Relaxed surfaces of TiGeAs (P4/nmm)

Miller indices refer to the conventional cell with roughly a = 3.6 Å, c = 7.7 Å. A slab's termination, or an adsorbate's site, needn't be the most stable one. Unless it was free, the lattice is the bulk crystal's, which may come from another functional.

A (001) slab (4 As, 4 Ge and 4 Ti atoms), relaxed in r2SCAN:
12
Lattice="3.5441 0 0 0 3.5441 0 0 0 28.712" pbc="T T F"
As 2.658 2.658 7.51
Ti 0.886 0.886 8.291
Ge 2.658 0.886 10.426
Ge 0.886 2.658 10.426
Ti 2.658 2.658 12.508
As 0.886 0.886 13.436
As 2.658 2.658 15.276
Ti 0.886 0.886 16.204
Ge 2.658 0.886 18.286
Ge 0.886 2.658 18.286
Ti 2.658 2.658 20.421
As 0.886 0.886 21.202

A (001) slab with F added as an adsorbate (16 As, 1 F, 16 Ge and 16 Ti atoms), relaxed in r2SCAN with the first 24 atoms held:
49
Lattice="7.0883 0 0 0 7.0883 0 0 0 28.712" pbc="T T F"
As 2.658 2.658 6.26
As 6.202 2.658 6.26
As 2.658 6.202 6.26
As 6.202 6.202 6.26
Ti 0.886 0.886 7.041
Ti 4.43 0.886 7.041
Ti 0.886 4.43 7.041
Ti 4.43 4.43 7.041
Ge 2.658 0.886 9.176
Ge 6.202 0.886 9.176
Ge 0.886 2.658 9.176
Ge 4.43 2.658 9.176
Ge 2.658 4.43 9.176
Ge 6.202 4.43 9.176
Ge 0.886 6.202 9.176
Ge 4.43 6.202 9.176
Ti 2.658 2.658 11.258
Ti 6.202 2.658 11.258
Ti 2.658 6.202 11.258
Ti 6.202 6.202 11.258
As 0.886 0.886 12.186
As 4.43 0.886 12.186
As 0.886 4.43 12.186
As 4.43 4.43 12.186
As 2.658 2.658 14.024
As 6.202 2.658 14.02
As 2.658 6.202 14.02
As 6.202 6.202 14.04
Ti 0.896 0.896 14.954
Ti 4.42 0.896 14.954
Ti 0.896 4.42 14.954
Ti 4.42 4.42 14.954
Ge 6.202 0.892 17
Ge 6.202 4.424 17
Ge 0.892 6.202 17
Ge 4.424 6.202 17
Ge 2.658 0.891 17.075
Ge 0.891 2.658 17.075
Ge 4.425 2.658 17.075
Ge 2.658 4.425 17.075
Ti 6.202 6.202 19.08
Ti 6.202 2.658 19.179
Ti 2.658 6.202 19.179
Ti 2.658 2.658 19.566
As 0.823 0.823 19.913
As 4.493 0.823 19.913
As 0.823 4.493 19.913
As 4.493 4.493 19.913
F 2.658 2.658 21.387

A (001) slab with F added as an adsorbate (16 As, 1 F, 16 Ge and 16 Ti atoms), relaxed in r2SCAN with the first 24 atoms held:
49
Lattice="7.0883 0 0 0 7.0883 0 0 0 28.712" pbc="T T F"
As 2.658 2.658 6.26
As 6.202 2.658 6.26
As 2.658 6.202 6.26
As 6.202 6.202 6.26
Ti 0.886 0.886 7.041
Ti 4.43 0.886 7.041
Ti 0.886 4.43 7.041
Ti 4.43 4.43 7.041
Ge 2.658 0.886 9.176
Ge 6.202 0.886 9.176
Ge 0.886 2.658 9.176
Ge 4.43 2.658 9.176
Ge 2.658 4.43 9.176
Ge 6.202 4.43 9.176
Ge 0.886 6.202 9.176
Ge 4.43 6.202 9.176
Ti 2.658 2.658 11.258
Ti 6.202 2.658 11.258
Ti 2.658 6.202 11.258
Ti 6.202 6.202 11.258
As 0.886 0.886 12.186
As 4.43 0.886 12.186
As 0.886 4.43 12.186
As 4.43 4.43 12.186
As 2.659 2.657 14.026
As 6.201 2.657 14.026
As 2.659 6.203 14.026
As 6.201 6.203 14.026
Ti 0.886 0.886 14.966
Ti 4.43 0.886 14.954
Ti 0.886 4.43 14.953
Ti 4.43 4.43 14.966
Ge 2.663 0.886 17.051
Ge 6.197 0.886 17.051
Ge 0.886 2.667 17.055
Ge 4.43 2.653 17.051
Ge 2.649 4.43 17.055
Ge 6.211 4.43 17.055
Ge 0.886 6.193 17.055
Ge 4.43 6.207 17.051
Ti 2.685 2.631 19.187
Ti 6.175 2.631 19.187
Ti 2.685 6.229 19.187
Ti 6.175 6.229 19.187
As 0.886 0.886 19.952
As 0.886 4.43 20.024
As 4.43 4.43 19.952
As 4.43 0.886 20.083
F 0.886 4.43 21.801

A (001) slab (16 As, 16 Ge and 16 Ti atoms), relaxed in r2SCAN with the first 24 atoms held:
48
Lattice="7.0883 0 0 0 7.0883 0 0 0 28.712" pbc="T T F"
As 2.658 2.658 6.26
As 6.202 2.658 6.26
As 2.658 6.202 6.26
As 6.202 6.202 6.26
Ti 0.886 0.886 7.041
Ti 4.43 0.886 7.041
Ti 0.886 4.43 7.041
Ti 4.43 4.43 7.041
Ge 2.658 0.886 9.176
Ge 6.202 0.886 9.176
Ge 0.886 2.658 9.176
Ge 4.43 2.658 9.176
Ge 2.658 4.43 9.176
Ge 6.202 4.43 9.176
Ge 0.886 6.202 9.176
Ge 4.43 6.202 9.176
Ti 2.658 2.658 11.258
Ti 6.202 2.658 11.258
Ti 2.658 6.202 11.258
Ti 6.202 6.202 11.258
As 0.886 0.886 12.186
As 4.43 0.886 12.186
As 0.886 4.43 12.186
As 4.43 4.43 12.186
As 2.658 2.658 14.026
As 6.202 2.658 14.029
As 2.658 6.202 14.029
As 6.202 6.202 14.03
Ti 0.886 0.886 14.958
Ti 4.431 0.886 14.958
Ti 0.886 4.431 14.958
Ti 4.431 4.431 14.958
Ge 2.658 0.886 17.046
Ge 6.202 0.886 17.047
Ge 0.886 2.658 17.046
Ge 4.43 2.658 17.046
Ge 2.658 4.43 17.046
Ge 6.202 4.43 17.047
Ge 0.886 6.202 17.047
Ge 4.43 6.202 17.047
Ti 2.658 2.658 19.182
Ti 6.202 2.658 19.185
Ti 2.658 6.202 19.185
Ti 6.202 6.202 19.186
As 0.886 0.886 19.973
As 4.43 0.886 19.973
As 0.886 4.43 19.973
As 4.43 4.43 19.973
